Relaxed structures: SnSr on amorphous ZrO2

The learned potential PET-MAD made the oxide and the electrode by melting and quenching. DFT then relaxed the atoms toward forces of 0.1 eV/Å.

A periodic stack of oxide and electrode (O84Sn15Sr14Zr42), relaxed in r2SCAN:
155
Lattice="10.5 0 0 0 10.5 0 0 0 24.4446" pbc="T T T"
Zr 6.419 6.657 0.013
Zr 7.952 2.866 0.126
O 0.762 1.369 0.394
O 4.42 6.967 0.549
Zr 2.216 2.82 0.65
O 8.538 1.031 0.838
O 6.059 2.093 0.778
O 6.585 4.778 0.928
O 2.128 7.789 1.181
O 6.647 9.45 1.229
O 8.019 7.073 1.37
O 2.474 4.698 1.657
O 9.469 9.381 1.696
O 3.622 1.872 1.89
Zr 5.01 3.911 1.853
Zr 5.367 0.486 2.05
Zr 10.085 1.062 2.145
O 8.664 3.167 2.071
Zr 8.918 5.286 2.075
O 4.01 9.392 2.059
O 0.27 6.186 2.223
O 1.127 2.543 2.591
Zr 3.935 7.362 2.582
Zr 0.549 8.25 2.55
O 1.139 10.29 2.817
Zr 7.605 8.592 2.918
O 5.882 7.515 3.038
O 4.558 5.422 3.193
O 5.979 2.833 3.271
Zr 1.402 4.505 3.526
O 6.834 10.448 3.455
O 7.557 5.158 3.62
Zr 2.508 1.198 3.653
O 9.975 4.325 3.805
O 2.231 7.765 3.818
O 9.352 1.369 4.012
O 9.458 8.043 3.954
O 4.392 0.745 4.242
Zr 8.171 3.115 4.204
O 2.973 3.15 4.301
Zr 6.167 6.23 4.839
O 7.043 8.348 5.012
Zr 4.931 2.813 5.142
O 1.813 5.35 5.327
O 1.526 0.858 5.449
O 6.803 1.882 5.531
Zr 6.604 10.385 5.519
O 4.416 6.962 5.695
O 5.877 4.444 5.819
Zr 2.355 7.262 5.753
O 9.16 2.986 6.029
Zr 8.958 7.93 5.992
Zr 10.031 1.135 6.104
O 7.852 6.286 6.178
O 8.63 10.078 6.193
O 0.362 7.58 6.48
O 3.9 2.209 6.745
O 5.136 10.075 6.779
Zr 3.122 0.315 6.96
O 2.725 8.775 7.072
Sr 2.188 3.843 7.214
Sr 7.953 4.392 7.601
Sr 4.971 8.002 8.044
Sn 0.58 1.102 8.724
Sr 0.946 8.256 8.778
Sn 8.096 7.788 9.602
Sn 3.879 0.631 9.843
Sn 0.523 4.568 9.912
Sn 3.121 5.911 10.239
Sr 8.488 1.301 11.012
Sn 8.517 4.933 11.108
Sn 1.659 2.045 11.191
Sn 3.624 8.619 11.299
Sn 6.553 9.003 11.806
Sr 9.873 7.845 12.369
Sr 5.71 5.815 12.529
Sr 4.436 1.067 13.003
Sr 1.601 4.525 13.225
Sn 0.327 0.68 13.511
Sn 2.223 8.938 13.773
Sn 8.773 5.17 14.076
Sn 6.891 2.857 14.242
Sr 7.896 9.935 14.987
Sn 4.262 3.755 15.434
Sn 4.885 9.502 15.644
Sr 9.576 2.583 16.215
Sr 2.412 0.864 16.383
Sr 2.823 7.038 16.356
Sr 6.927 5.75 16.824
Zr 6.309 1.853 17.246
O 8.093 0.627 17.3
O 7.689 3.409 17.593
O 4.855 6.642 17.954
O 2.135 5.399 18.144
O 1.337 7.918 18.05
O 0.339 0.202 18.307
O 0.002 3.292 18.433
Zr 3.986 4.755 18.417
O 7.577 8.43 18.421
Zr 5.431 8.729 18.358
O 5.065 3.013 18.547
O 5.564 0.413 18.688
O 9.365 5.858 18.876
Zr 8.881 10.217 18.948
O 2.721 0.774 18.974
Zr 8.659 3.797 19.321
Zr 0.786 6.324 19.266
Zr 1.785 9.372 19.336
Zr 0.945 1.922 19.562
O 7.068 5.381 19.633
O 3.78 8.761 19.636
O 2.723 3.175 19.776
Zr 4.398 1.649 19.885
O 9.886 8.483 19.899
O 9.285 1.617 19.953
Zr 8.066 7.165 20.029
O 6.92 2.685 20.238
O 4.415 5.383 20.361
O 6.069 7.876 20.565
O 1.807 7.649 20.726
O 7.677 10.189 20.68
O 0.956 5.109 20.974
O 0.993 10.385 20.977
Zr 3.919 7.217 21.123
Zr 6.19 4.407 21.285
O 8.654 4.192 21.374
O 0.906 2.519 21.484
O 4.96 0.617 21.577
Zr 7.979 1.607 21.61
O 4.503 3.133 21.596
O 9.234 6.878 21.738
Zr 2.531 3.89 21.781
Zr 6.136 9.454 21.96
Zr 0.265 8.369 22.055
Zr 10.02 5.097 22.601
O 3.159 5.818 22.566
O 4.423 8.446 22.643
O 6.277 5.791 22.693
Zr 0.748 0.954 22.837
O 6.738 2.968 22.835
O 9.33 2.106 23.039
O 9.715 9.845 22.954
O 7.07 0.416 23.135
O 2.686 1.953 23.161
O 7.177 8.274 23.32
O 1.761 9.539 23.324
Zr 4.92 1.919 23.383
O 0.589 6.827 23.43
O 1.302 4.242 23.63
O 4.548 0.175 24.356
O 4.087 3.624 24.395
O 9.053 4.705 24.386
Zr 2.254 6.036 24.373
Zr 3.368 9.058 24.374
Zr 8.236 9.701 24.411

A periodic stack of oxide and electrode (O84Sn15Sr14Zr42), relaxed in r2SCAN:
155
Lattice="10.5 0 0 0 10.5 0 0 0 25.0017" pbc="T T T"
Zr 3.717 7.714 0.394
Zr 8.856 9.514 0.442
O 2.775 0.797 0.569
Zr 7.136 6.005 0.576
O 4.997 9.329 0.587
O 1.381 3.08 0.737
Zr 10.064 4.326 0.733
O 8.818 2.54 0.768
Zr 6.703 2.588 1.111
O 2.1 8.736 1.108
O 5.226 6.634 1.159
O 0.181 0.415 1.264
O 7.402 8.133 1.298
O 1 5.44 1.542
O 9.912 8.183 1.491
O 5.515 1.077 1.723
O 6.274 4.43 1.741
O 3.478 4.247 1.906
O 8.05 0.024 1.99
O 8.699 5.492 1.974
Zr 1.088 7.271 2.253
Zr 6.079 9.71 2.318
Zr 2.137 10.485 2.35
Zr 9.486 1.519 2.735
O 3.212 7.048 2.709
Zr 1.871 3.389 2.844
O 10.242 3.407 2.77
Zr 4.762 5.577 2.837
Zr 8.356 7.469 3.1
O 7.602 2.448 3.175
O 3.943 9.78 3.271
O 3.199 1.826 3.36
O 0.894 1.168 3.646
Zr 7.612 4.533 3.576
O 10.324 6.887 3.739
O 6.357 8.28 3.744
O 1.519 8.875 3.838
O 5.645 4.188 4.114
O 6.24 0.375 4.302
O 2.026 4.734 4.3
Zr 3.512 8.036 4.585
O 7.977 6.181 4.722
O 8.769 8.793 4.725
Zr 4.233 0.861 4.793
O 9.25 1.346 4.875
O 4.567 6.317 4.908
Zr 0.169 8.084 5.349
Zr 7.328 1.816 5.364
Zr 6.813 9.075 5.639
O 7.781 3.807 5.717
Zr 0.635 1.163 5.777
O 4.636 9.273 5.818
O 5.165 2.344 5.98
Zr 5.104 4.594 6.029
O 2.129 7.423 5.969
O 2.657 0.745 6.077
Zr 1.476 4.977 6.155
O 10.281 6.22 6.318
O 0.884 3.084 6.362
O 0.26 9.782 6.564
O 7.427 0.244 6.66
Zr 8.205 5.789 6.704
O 3.305 4.55 6.926
O 7.404 7.734 7.008
O 6.31 5.292 7.397
Sr 2.496 9.07 7.912
Sr 3.356 2.337 7.966
Sr 8.909 9.764 8.412
Sr 6.391 6.785 9.319
Sn 9.79 6.481 9.425
Sn 1.032 1.018 9.965
Sr 9.212 3.435 10.527
Sn 5.672 2.437 10.635
Sn 3.93 8.123 10.811
Sn 6.217 9.977 10.905
Sn 2.616 3.49 10.967
Sr 1.263 6.835 12.126
Sn 8.315 6.26 12.285
Sr 9.418 0.132 12.509
Sr 3.217 0.388 12.57
Sr 5.022 5.242 12.583
Sn 6.871 2.471 13.441
Sn 2.187 3.466 13.834
Sn 6.392 9.981 13.827
Sn 9.594 3.628 14.011
Sn 8.591 8.046 14.633
Sn 0.673 9.446 15.124
Sn 4.815 2.414 15.456
Sn 3.775 5.202 15.702
Sr 7.188 5.205 15.961
Sr 3.88 8.934 16.002
Sr 0.762 6.34 16.331
Sr 8.379 0.742 16.391
Sr 1.39 2.177 16.642
O 2.347 7.902 17.935
O 0.121 0.505 18.019
O 0.891 4.556 18.18
O 7.849 5.502 18.319
O 4.507 9.803 18.303
O 3.009 2.584 18.572
Zr 0.661 8.928 18.608
O 10.26 7.096 18.686
Zr 2.875 4.517 18.797
O 6.053 7.857 18.802
O 7.779 0.6 18.853
O 4.325 5.964 18.98
Zr 9.675 5.125 19.144
O 8.832 3.035 19.263
Zr 3.818 7.927 19.325
Zr 3.555 0.823 19.412
Zr 6.338 9.78 19.472
Zr 9.837 1.196 19.71
Zr 6.432 6.053 19.685
O 2.237 9.815 19.798
O 5.493 1.162 20.02
O 5.95 4.12 20.091
Zr 7.046 2.469 20.164
O 10.021 9.704 20.272
O 0.888 2.072 20.589
O 2.622 4.625 20.824
O 4.765 9.144 20.802
O 10.198 4.731 21.013
O 2.614 7.575 20.996
O 7.308 9.019 21.144
O 7.872 5.89 21.312
O 8.553 1.17 21.513
O 5.294 6.607 21.479
Zr 1.234 3.532 21.878
Zr 2.931 9.587 21.897
O 7.141 3.11 22.078
Zr 9.026 9.634 22.116
Zr 3.115 6.178 22.417
O 10.086 7.984 22.489
Zr 6.264 4.931 22.581
Zr 9.721 6.1 22.553
Zr 5.919 8.443 22.637
O 1.195 5.487 22.879
O 4.342 4.602 23.013
O 4.793 10.265 23.021
O 1.637 10.497 23.085
O 3.837 7.997 23.313
O 2.339 2.693 23.388
Zr 8.313 2.192 23.46
O 10.234 3.018 23.537
O 6.461 6.679 23.735
O 7.701 9.068 23.685
O 9.555 0.36 23.86
O 6.85 1.241 24.448
Zr 0.986 1.3 24.428
O 7.18 4.117 24.362
O 9.22 5.757 24.452
O 2.99 5.989 24.623
Zr 4.705 0.742 24.741
Zr 3.221 3.942 24.821
O 4.81 2.785 24.96
